Relaxed structures from a DFT study of these cases, among others:
- a parallel bilayer of boron phosphide on MoS2 in AbA Bc stacking; sites lettered from the bottom, anions in capitals, strained to a common lattice
- a parallel bilayer of boron phosphide on MoS2 in AbA Ca stacking; sites lettered from the bottom, anions in capitals, strained to a common lattice
- a parallel bilayer of boron phosphide on MoS2 midway between AbA Bc and AbA Ca stacking; sites lettered from the bottom, anions in capitals, strained to a common lattice
- a parallel bilayer of boron phosphide on MoS2 in AbA Ab stacking; sites lettered from the bottom, anions in capitals, strained to a common lattice
- a parallel bilayer of boron phosphide on MoS2 sliding from AbA Bc to AbA Ca stacking; sites lettered from the bottom, anions in capitals, strained to a common lattice
- a parallel bilayer of boron phosphide on MoS2 with its upper layer shifted 1/6 of the cell's long diagonal from AbA Ab stacking; sites lettered from the bottom, anions in capitals, strained to a common lattice
- a parallel bilayer of boron phosphide on MoS2 with its upper layer shifted 5/12 of the cell's long diagonal from AbA Ab stacking; sites lettered from the bottom, anions in capitals, strained to a common lattice
- a parallel bilayer of boron phosphide on MoS2 with its upper layer shifted 7/12 of the cell's long diagonal from AbA Ab stacking; sites lettered from the bottom, anions in capitals, strained to a common lattice

They can include metastable forms, forms that only their symmetry keeps from distorting, and reference structures, such as a clean host or a free molecule. Many lattices were held, and may come from another functional.

A free-standing sheet (1 B and 1 P atoms), relaxed in r2SCAN+rVV10 with the lattice free:
2
Lattice="2.7701 -1.5993 0 2.7701 1.5993 0 0 0 14" pbc="T T F"
P 0 0 7
B 1.847 0 7

A free-standing sheet (1 B and 1 P atoms), relaxed in r2SCAN+rVV10:
2
Lattice="2.7895 -1.5993 0 2.7895 1.5993 0 0 0 14" pbc="T T F"
P 0.002 0 7
B 1.858 0 7

A free-standing sheet (1 Mo and 2 S atoms), relaxed in r2SCAN+rVV10:
3
Lattice="2.7587 -1.5927 0 2.7587 1.5927 0 0 0 18" pbc="T T F"
S 0 0 7.446
Mo 1.839 0 9
S 0 0 10.554

A free-standing sheet (1 B and 1 P atoms), relaxed in r2SCAN+rVV10:
2
Lattice="2.7587 -1.5927 0 2.7587 1.5927 0 0 0 14" pbc="T T F"
P 0 0 7
B 1.839 0 7

A free-standing sheet (1 B, 1 Mo, 1 P and 2 S atoms), relaxed in r2SCAN+rVV10:
5
Lattice="2.7587 -1.5927 0 2.7587 1.5927 0 0 0 21" pbc="T T F"
S 0 0 7.105
Mo 1.839 0 8.659
S 0 0 10.213
P 0 0 13.896
B 1.839 0 13.895

A free-standing sheet (1 B, 1 Mo, 1 P and 2 S atoms), relaxed in r2SCAN+rVV10 with the layers' lateral shift held:
5
Lattice="2.7587 -1.5927 0 2.7587 1.5927 0 0 0 21" pbc="T T F"
S 0.001 0 7.165
Mo 1.839 0 8.719
S 5.516 0 10.274
P 0.92 0 13.833
B 2.758 0 13.835

A free-standing sheet (1 B, 1 Mo, 1 P and 2 S atoms), relaxed in r2SCAN+rVV10:
5
Lattice="2.7587 -1.5927 0 2.7587 1.5927 0 0 0 21" pbc="T T F"
S 0 0 7.28
Mo 1.839 0 8.833
S 0 0 10.389
P 1.839 0 13.754
B 3.678 0 13.759

A free-standing sheet (1 B, 1 Mo, 1 P and 2 S atoms), relaxed in r2SCAN+rVV10 with the layers' lateral shift held:
5
Lattice="2.7587 -1.5927 0 2.7587 1.5927 0 0 0 21" pbc="T T F"
S 5.516 0 7.249
Mo 1.839 0 8.802
S 0.001 0 10.358
P 2.299 0 13.776
B 4.138 0 13.78

A free-standing sheet (1 B, 1 Mo, 1 P and 2 S atoms), relaxed in r2SCAN+rVV10 with the layers' lateral shift held:
5
Lattice="2.7587 -1.5927 0 2.7587 1.5927 0 0 0 21" pbc="T T F"
S 5.516 0 7.199
Mo 1.839 0 8.753
S 0.001 0 10.307
P 2.759 0 13.834
B 4.598 0 13.837

A free-standing sheet (1 B, 1 Mo, 1 P and 2 S atoms), relaxed in r2SCAN+rVV10 with the layers' lateral shift held:
5
Lattice="2.7587 -1.5927 0 2.7587 1.5927 0 0 0 21" pbc="T T F"
S 5.517 0 7.163
Mo 1.839 0 8.718
S 0.001 0 10.272
P 3.219 0 13.864
B 5.057 0 13.866

A free-standing sheet (1 B, 1 Mo, 1 P and 2 S atoms), relaxed in r2SCAN+rVV10:
5
Lattice="2.7587 -1.5927 0 2.7587 1.5927 0 0 0 21" pbc="T T F"
S 0 0 7.154
Mo 1.839 0 8.708
S 0 0 10.263
B 0 0 13.872
P 3.678 0 13.87

A free-standing sheet (1 B, 1 Mo, 1 P and 2 S atoms), relaxed in r2SCAN+rVV10 with the layers' lateral shift held:
5
Lattice="2.7587 -1.5927 0 2.7587 1.5927 0 0 0 21" pbc="T T F"
S 0 0 7.137
Mo 1.839 0 8.691
S 0 0 10.246
B 0.92 0 13.877
P 4.597 0 13.876

A free-standing sheet (1 B and 1 P atoms), relaxed in rev-vdW-DF2 with the lattice free:
2
Lattice="2.7799 -1.605 0 2.7799 1.605 0 0 0 14" pbc="T T F"
P 0 0 7
B 1.853 0 7

A free-standing sheet (1 B and 1 P atoms), relaxed in rev-vdW-DF2:
2
Lattice="2.7994 -1.605 0 2.7994 1.605 0 0 0 14" pbc="T T F"
P 0.002 0 7
B 1.865 0 7

A free-standing sheet (1 Mo and 2 S atoms), relaxed in rev-vdW-DF2:
3
Lattice="2.7605 -1.5938 0 2.7605 1.5938 0 0 0 18" pbc="T T F"
S 0 0 7.437
Mo 1.84 0 9
S 0 0 10.563

A free-standing sheet (1 B and 1 P atoms), relaxed in rev-vdW-DF2:
2
Lattice="2.7605 -1.5938 0 2.7605 1.5938 0 0 0 14" pbc="T T F"
P 0 0 7
B 1.84 0 7

A free-standing sheet (1 B, 1 Mo, 1 P and 2 S atoms), relaxed in rev-vdW-DF2:
5
Lattice="2.7605 -1.5938 0 2.7605 1.5938 0 0 0 21" pbc="T T F"
S 0 0 7.139
Mo 1.84 0 8.702
S 0 0 10.267
P 0 0 13.836
B 1.84 0 13.841

A free-standing sheet (1 B, 1 Mo, 1 P and 2 S atoms), relaxed in rev-vdW-DF2 with the layers' lateral shift held:
5
Lattice="2.7605 -1.5938 0 2.7605 1.5938 0 0 0 21" pbc="T T F"
S 0.001 0 7.197
Mo 1.84 0 8.76
S 5.52 0 10.324
P 0.921 0 13.779
B 2.76 0 13.785

A free-standing sheet (1 B, 1 Mo, 1 P and 2 S atoms), relaxed in rev-vdW-DF2:
5
Lattice="2.7605 -1.5938 0 2.7605 1.5938 0 0 0 21" pbc="T T F"
S 0 0 7.31
Mo 1.84 0 8.873
S 0 0 10.438
P 1.84 0 13.701
B 3.681 0 13.71

A free-standing sheet (1 B, 1 Mo, 1 P and 2 S atoms), relaxed in rev-vdW-DF2 with the layers' lateral shift held:
5
Lattice="2.7605 -1.5938 0 2.7605 1.5938 0 0 0 21" pbc="T T F"
S 5.52 0 7.277
Mo 1.84 0 8.84
S 0.001 0 10.405
P 2.3 0 13.727
B 4.141 0 13.734

A free-standing sheet (1 B, 1 Mo, 1 P and 2 S atoms), relaxed in rev-vdW-DF2 with the layers' lateral shift held:
5
Lattice="2.7605 -1.5938 0 2.7605 1.5938 0 0 0 21" pbc="T T F"
S 5.52 0 7.226
Mo 1.84 0 8.789
S 0.001 0 10.354
P 2.761 0 13.787
B 4.601 0 13.791

A free-standing sheet (1 B, 1 Mo, 1 P and 2 S atoms), relaxed in rev-vdW-DF2 with the layers' lateral shift held:
5
Lattice="2.7605 -1.5938 0 2.7605 1.5938 0 0 0 21" pbc="T T F"
S 5.52 0 7.188
Mo 1.84 0 8.752
S 0.001 0 10.316
P 3.221 0 13.822
B 5.061 0 13.824

A free-standing sheet (1 B, 1 Mo, 1 P and 2 S atoms), relaxed in rev-vdW-DF2:
5
Lattice="2.7605 -1.5938 0 2.7605 1.5938 0 0 0 21" pbc="T T F"
S 0 0 7.178
Mo 1.84 0 8.742
S 0 0 10.305
B 0 0 13.831
P 3.681 0 13.829

A free-standing sheet (1 B, 1 Mo, 1 P and 2 S atoms), relaxed in rev-vdW-DF2 with the layers' lateral shift held:
5
Lattice="2.7605 -1.5938 0 2.7605 1.5938 0 0 0 21" pbc="T T F"
S 0 0 7.165
Mo 1.841 0 8.728
S 5.52 0 10.293
B 0.921 0 13.831
P 4.6 0 13.827

A free-standing sheet (1 B and 1 P atoms), relaxed in optB86b-vdW with the lattice free:
2
Lattice="2.7813 -1.6058 0 2.7813 1.6058 0 0 0 14" pbc="T T F"
P 0 0 7
B 1.854 0 7

A free-standing sheet (1 B and 1 P atoms), relaxed in optB86b-vdW:
2
Lattice="2.8008 -1.6058 0 2.8008 1.6058 0 0 0 14" pbc="T T F"
P 0.002 0 7
B 1.866 0 7

A free-standing sheet (1 Mo and 2 S atoms), relaxed in optB86b-vdW:
3
Lattice="2.7603 -1.5937 0 2.7603 1.5937 0 0 0 18" pbc="T T F"
S 0 0 7.437
Mo 1.84 0 9
S 0 0 10.563

A free-standing sheet (1 B and 1 P atoms), relaxed in optB86b-vdW:
2
Lattice="2.7603 -1.5937 0 2.7603 1.5937 0 0 0 14" pbc="T T F"
P 0 0 7
B 1.84 0 7

A free-standing sheet (1 B, 1 Mo, 1 P and 2 S atoms), relaxed in optB86b-vdW:
5
Lattice="2.7603 -1.5937 0 2.7603 1.5937 0 0 0 21" pbc="T T F"
S 0 0 7.138
Mo 1.84 0 8.7
S 0 0 10.265
P 0 0 13.839
B 1.84 0 13.843

A free-standing sheet (1 B, 1 Mo, 1 P and 2 S atoms), relaxed in optB86b-vdW with the layers' lateral shift held:
5
Lattice="2.7603 -1.5937 0 2.7603 1.5937 0 0 0 21" pbc="T T F"
S 0.001 0 7.195
Mo 1.84 0 8.758
S 5.52 0 10.322
P 0.921 0 13.781
B 2.76 0 13.787

A free-standing sheet (1 B, 1 Mo, 1 P and 2 S atoms), relaxed in optB86b-vdW:
5
Lattice="2.7603 -1.5937 0 2.7603 1.5937 0 0 0 21" pbc="T T F"
S 0 0 7.308
Mo 1.84 0 8.871
S 0 0 10.436
P 1.84 0 13.704
B 3.68 0 13.712

A free-standing sheet (1 B, 1 Mo, 1 P and 2 S atoms), relaxed in optB86b-vdW with the layers' lateral shift held:
5
Lattice="2.7603 -1.5937 0 2.7603 1.5937 0 0 0 21" pbc="T T F"
S 5.519 0 7.276
Mo 1.84 0 8.838
S 0.001 0 10.403
P 2.3 0 13.73
B 4.14 0 13.736

A free-standing sheet (1 B, 1 Mo, 1 P and 2 S atoms), relaxed in optB86b-vdW with the layers' lateral shift held:
5
Lattice="2.7603 -1.5937 0 2.7603 1.5937 0 0 0 21" pbc="T T F"
S 5.519 0 7.225
Mo 1.84 0 8.787
S 0.001 0 10.352
P 2.76 0 13.79
B 4.6 0 13.794

A free-standing sheet (1 B, 1 Mo, 1 P and 2 S atoms), relaxed in optB86b-vdW with the layers' lateral shift held:
5
Lattice="2.7603 -1.5937 0 2.7603 1.5937 0 0 0 21" pbc="T T F"
S 5.52 0 7.187
Mo 1.84 0 8.75
S 0.001 0 10.314
P 3.221 0 13.824
B 5.06 0 13.826

A free-standing sheet (1 B, 1 Mo, 1 P and 2 S atoms), relaxed in optB86b-vdW:
5
Lattice="2.7603 -1.5937 0 2.7603 1.5937 0 0 0 21" pbc="T T F"
S 0 0 7.177
Mo 1.84 0 8.74
S 0 0 10.304
B 0 0 13.833
P 3.68 0 13.832

A free-standing sheet (1 B, 1 Mo, 1 P and 2 S atoms), relaxed in optB86b-vdW with the layers' lateral shift held:
5
Lattice="2.7603 -1.5937 0 2.7603 1.5937 0 0 0 21" pbc="T T F"
S 0 0 7.163
Mo 1.841 0 8.726
S 5.52 0 10.29
B 0.921 0 13.835
P 4.6 0 13.83

A free-standing sheet (1 B and 1 P atoms), relaxed in LDA with the lattice free:
2
Lattice="2.7552 -1.5907 0 2.7552 1.5907 0 0 0 14" pbc="T T F"
P 0 0 7
B 1.837 0 7

A free-standing sheet (1 B and 1 P atoms), relaxed in LDA:
2
Lattice="2.7744 -1.5907 0 2.7744 1.5907 0 0 0 14" pbc="T T F"
P 0.002 0 7
B 1.848 0 7

A free-standing sheet (1 B and 1 P atoms), relaxed in LDA:
2
Lattice="2.7298 -1.5761 0 2.7298 1.5761 0 0 0 14" pbc="T T F"
P 0 0 7
B 1.82 0 7

A free-standing sheet (1 B, 1 Mo, 1 P and 2 S atoms), relaxed in LDA:
5
Lattice="2.7298 -1.5761 0 2.7298 1.5761 0 0 0 21" pbc="T T F"
S 0 0 7.189
Mo 1.82 0 8.735
S 0 0 10.282
P 0 0 13.766
B 1.82 0 13.78

A free-standing sheet (1 B, 1 Mo, 1 P and 2 S atoms), relaxed in LDA with the layers' lateral shift held:
5
Lattice="2.7298 -1.5761 0 2.7298 1.5761 0 0 0 21" pbc="T T F"
S 0.001 0 7.245
Mo 1.819 0 8.791
S 0 0 10.339
P 0.91 0 13.71
B 2.729 0 13.723

A free-standing sheet (1 B, 1 Mo, 1 P and 2 S atoms), relaxed in LDA:
5
Lattice="2.7298 -1.5761 0 2.7298 1.5761 0 0 0 21" pbc="T T F"
S 0 0 7.364
Mo 1.82 0 8.91
S 0 0 10.459
P 1.82 0 13.622
B 3.64 0 13.637

A free-standing sheet (1 B, 1 Mo, 1 P and 2 S atoms), relaxed in LDA with the layers' lateral shift held:
5
Lattice="2.7298 -1.5761 0 2.7298 1.5761 0 0 0 21" pbc="T T F"
S 5.458 0 7.328
Mo 1.82 0 8.874
S 0.001 0 10.422
P 2.275 0 13.654
B 4.095 0 13.666

A free-standing sheet (1 B, 1 Mo, 1 P and 2 S atoms), relaxed in LDA with the layers' lateral shift held:
5
Lattice="2.7298 -1.5761 0 2.7298 1.5761 0 0 0 21" pbc="T T F"
S 5.458 0 7.27
Mo 1.82 0 8.816
S 0.001 0 10.363
P 2.73 0 13.728
B 4.55 0 13.736

A free-standing sheet (1 B, 1 Mo, 1 P and 2 S atoms), relaxed in LDA with the layers' lateral shift held:
5
Lattice="2.7298 -1.5761 0 2.7298 1.5761 0 0 0 21" pbc="T T F"
S 5.459 0 7.221
Mo 1.82 0 8.767
S 0.001 0 10.314
P 3.185 0 13.78
B 5.004 0 13.784

A free-standing sheet (1 B, 1 Mo, 1 P and 2 S atoms), relaxed in LDA:
5
Lattice="2.7298 -1.5761 0 2.7298 1.5761 0 0 0 21" pbc="T T F"
S 0 0 7.208
Mo 1.82 0 8.754
S 0 0 10.301
B 0 0 13.796
P 3.64 0 13.793

A free-standing sheet (1 B, 1 Mo, 1 P and 2 S atoms), relaxed in LDA with the layers' lateral shift held:
5
Lattice="2.7298 -1.5761 0 2.7298 1.5761 0 0 0 21" pbc="T T F"
S 0.001 0 7.205
Mo 1.82 0 8.751
S 5.459 0 10.298
B 0.91 0 13.782
P 4.549 0 13.773

A free-standing sheet (1 B, 1 Mo, 1 P and 2 S atoms), relaxed in r2SCAN+rVV10 with the layers' lateral shift held:
5
Lattice="2.7587 -1.5927 0 2.7587 1.5927 0 0 0 21" pbc="T T F"
S 2.758 1.592 7.17
Mo 1.839 0 8.724
S 0.001 0 10.278
P 2.759 0.398 13.833
B 4.598 0.399 13.835
